Relaxed surfaces of Nb2Sc2AlClC2 (P63/mmc)

Miller indices refer to the conventional cell with roughly a = 3.2 Å, c = 26.2 Å. A slab's termination, or an adsorbate's site, needn't be the most stable one. Unless it was free, the lattice is the bulk crystal's, which may come from another functional.

A (11-21) slab (14 Al, 28 C, 14 Cl, 28 Nb and 28 Sc atoms), relaxed in r2SCAN with the first 42 atoms held:
112
Lattice="5.5928 0 0 2.7964 26.4828 0 0 0 26.0568" pbc="T T F"
Nb 5.593 4.223 10.943
Al 1.864 6.399 11.076
Nb 5.593 8.575 11.209
C 3.729 9.805 11.284
Sc 1.864 10.971 11.355
Cl 5.593 12.995 11.479
Sc 3.729 15.019 11.602
C 1.864 16.186 11.674
Nb 5.593 17.415 11.749
Al 3.729 19.591 11.882
Nb 5.593 21.768 12.015
C 7.457 22.997 12.09
Sc 3.729 24.164 12.161
Cl 5.593 26.188 12.284
Sc 4.661 1.729 12.408
C 0.932 2.895 12.479
Nb 2.796 4.125 12.554
Al 4.661 6.301 12.687
Nb 2.796 8.477 12.82
C 6.525 9.706 12.895
Sc 4.661 10.873 12.967
Cl 2.796 12.897 13.09
Sc 6.525 14.921 13.214
C 4.661 16.087 13.285
Nb 2.796 17.317 13.36
Al 6.525 19.493 13.493
Nb 2.796 21.669 13.626
C 4.661 22.898 13.701
Sc 6.525 24.065 13.772
Cl 2.796 26.089 13.896
Sc 1.864 1.63 14.02
C 3.729 2.797 14.091
Nb 5.593 4.026 14.166
Al 1.864 6.202 14.299
Nb 5.593 8.379 14.432
C 3.729 9.608 14.507
Sc 1.864 10.774 14.578
Cl 5.593 12.798 14.702
Sc 3.729 14.822 14.825
C 1.864 15.989 14.897
Nb 5.593 17.218 14.972
Al 3.729 19.395 15.105
Cl 0.211 0.321 7.021
Sc 1.851 2.378 7.366
C 3.762 3.329 7.725
Sc 1.823 10.729 7.809
Cl 5.589 13.219 7.909
Nb 5.385 4.522 7.998
C 3.746 9.87 8.139
Sc 3.767 15.678 8.12
Nb 5.392 8.659 8.245
Al 1.616 6.575 8.276
C 1.844 16.501 8.543
Sc 3.662 24.064 8.608
Nb 5.793 17.691 8.798
Cl 2.817 0.005 8.869
C 7.41 23.105 8.947
Sc 4.682 1.864 9.026
Nb 5.769 21.886 9.049
Al 3.973 19.771 9.076
C 0.924 3.114 9.19
Nb 2.808 4.291 9.393
Al 4.529 6.494 9.647
C 6.515 9.914 9.623
Sc 4.659 11.135 9.631
Nb 2.787 8.699 9.67
Cl 2.797 13.11 9.676
Sc 6.526 15.067 9.874
C 4.669 16.281 10.013
Nb 2.805 17.482 10.204
Al 6.657 19.691 10.421
C 4.645 23.135 10.395
Nb 2.799 21.909 10.452
Sc 6.507 24.323 10.479
Cl 2.831 26.261 10.56
Sc 1.858 1.814 10.719
C 3.74 2.952 10.851
Nb 5.601 21.614 15.203
C 7.466 22.841 15.324
Sc 3.76 23.978 15.489
Sc 4.661 1.518 15.733
Nb 2.788 3.923 15.692
Al 4.53 6.126 15.715
Cl 5.604 25.98 15.715
C 0.938 2.699 15.77
Nb 2.788 8.314 15.976
C 6.516 9.512 16.167
Sc 4.661 10.726 16.311
Cl 2.801 12.687 16.5
Nb 2.799 17.103 16.506
Al 6.627 19.314 16.499
Sc 6.525 14.663 16.555
C 4.665 15.884 16.558
Nb 2.802 21.468 16.754
C 4.672 22.66 17.003
Nb 5.408 3.991 17.121
Al 1.648 6.042 17.137
Sc 6.559 23.851 17.093
C 3.774 2.766 17.242
Nb 5.394 8.093 17.375
C 3.751 9.288 17.639
Sc 1.844 2.065 17.688
Cl 2.881 25.667 17.671
Nb 5.786 17.157 17.922
C 1.835 15.938 18.042
Al 3.927 19.2 17.954
Sc 1.825 10.11 18.061
Nb 5.752 21.242 18.188
Cl 5.615 12.55 18.271
Sc 3.76 15.108 18.39
C 7.403 22.397 18.435
Sc 3.673 23.168 18.916

A (11-26) slab (14 Al, 28 C, 14 Cl, 28 Nb and 28 Sc atoms), relaxed in r2SCAN with the first 42 atoms held:
112
Lattice="5.5928 0 0 0 28.1526 0 0 0 25.6318" pbc="T T F"
C 4.661 13.744 10.884
C 3.729 27.821 10.884
Nb 0 0.825 11.308
Nb 2.796 5.474 11.292
Cl 0 10.188 11.3
Nb 2.796 14.901 11.308
Nb 0 19.551 11.292
Cl 2.796 24.264 11.3
C 0.932 6.631 11.716
C 1.864 20.707 11.716
Sc 3.729 12.092 11.998
Sc 4.661 26.168 11.998
Al 1.864 2.872 12.058
Sc 4.661 7.728 12.118
Al 0.932 16.948 12.058
Sc 3.729 21.804 12.118
C 1.864 13.189 12.4
C 0.932 27.265 12.4
Nb 2.796 0.269 12.824
Nb 0 4.919 12.808
Cl 2.796 9.632 12.816
Nb 0 14.345 12.824
Nb 2.796 18.995 12.808
Cl 0 23.708 12.816
C 3.729 6.075 13.232
C 4.661 20.151 13.232
Sc 0.932 11.536 13.514
Sc 1.864 25.612 13.514
Al 4.661 2.316 13.574
Sc 1.864 7.173 13.634
Al 3.729 16.392 13.574
Sc 0.932 21.249 13.634
C 4.661 12.633 13.916
C 3.729 26.71 13.916
Nb 2.796 4.363 14.324
Cl 0 9.077 14.332
Nb 2.796 13.79 14.34
Nb 0 18.44 14.324
Cl 2.796 23.153 14.332
Nb 0 27.866 14.34
C 0.932 5.52 14.748
C 1.864 19.596 14.748
Sc 1.981 0.106 7.341
Sc 0.835 14.343 7.355
Cl 0.034 11.804 7.79
Cl 2.772 25.787 7.832
C 3.802 0.867 7.972
C 4.593 15.045 8.022
Al 3.932 4.135 8.327
Nb 5.469 1.904 8.471
Nb 2.571 6.458 8.472
Nb 2.932 16.066 8.538
Nb 0.178 20.461 8.469
Sc 3.721 22.56 8.642
C 0.889 7.552 8.75
Sc 4.618 8.561 8.67
C 1.833 21.541 8.68
Sc 3.744 13.256 8.905
Sc 4.645 27.279 8.925
C 0.951 0.264 9.319
Al 1.576 3.911 9.332
C 1.854 14.38 9.312
Al 1.103 17.962 9.315
Cl 2.833 10.824 9.589
Cl 5.569 24.876 9.602
Nb 2.812 1.405 9.824
Nb 5.547 6.007 9.871
Nb 5.576 15.465 9.889
Nb 2.822 20.045 9.903
C 3.708 7.224 10.147
C 4.648 21.246 10.145
Sc 0.953 12.672 10.371
Sc 1.856 26.727 10.399
Sc 1.843 8.34 10.549
Sc 0.917 22.379 10.511
Al 3.771 17.495 10.666
Al 4.631 3.339 10.782
Al 0.962 15.925 14.85
Al 1.822 1.769 14.966
Sc 3.749 10.924 15.083
Sc 4.676 25.038 15.121
Sc 3.737 20.69 15.232
Sc 4.639 6.592 15.261
C 1.885 12.041 15.485
C 0.945 26.171 15.487
Nb 0.016 3.799 15.743
Nb 2.77 27.372 15.729
Nb 0.046 13.257 15.761
Nb 2.781 17.859 15.808
Cl 2.759 8.44 16.043
Cl 0.023 22.54 16.03
Al 4.489 1.302 16.317
C 3.739 4.884 16.32
Al 4.017 15.353 16.3
C 4.641 19.001 16.312
Sc 1.849 6.008 16.727
Sc 0.948 20.137 16.707
C 4.704 11.712 16.882
Sc 0.975 10.703 16.962
Sc 1.871 24.857 16.99
C 3.76 25.876 16.952
Nb 2.661 3.198 17.093
Nb 3.022 12.807 17.16
Nb 0.124 17.36 17.161
Nb 5.414 26.955 17.163
Al 1.661 15.129 17.305
C 1 4.219 17.61
C 1.791 18.397 17.66
Cl 5.559 7.46 17.842
Cl 2.821 21.629 17.8
Sc 4.758 4.921 18.276
Sc 3.612 19.158 18.291
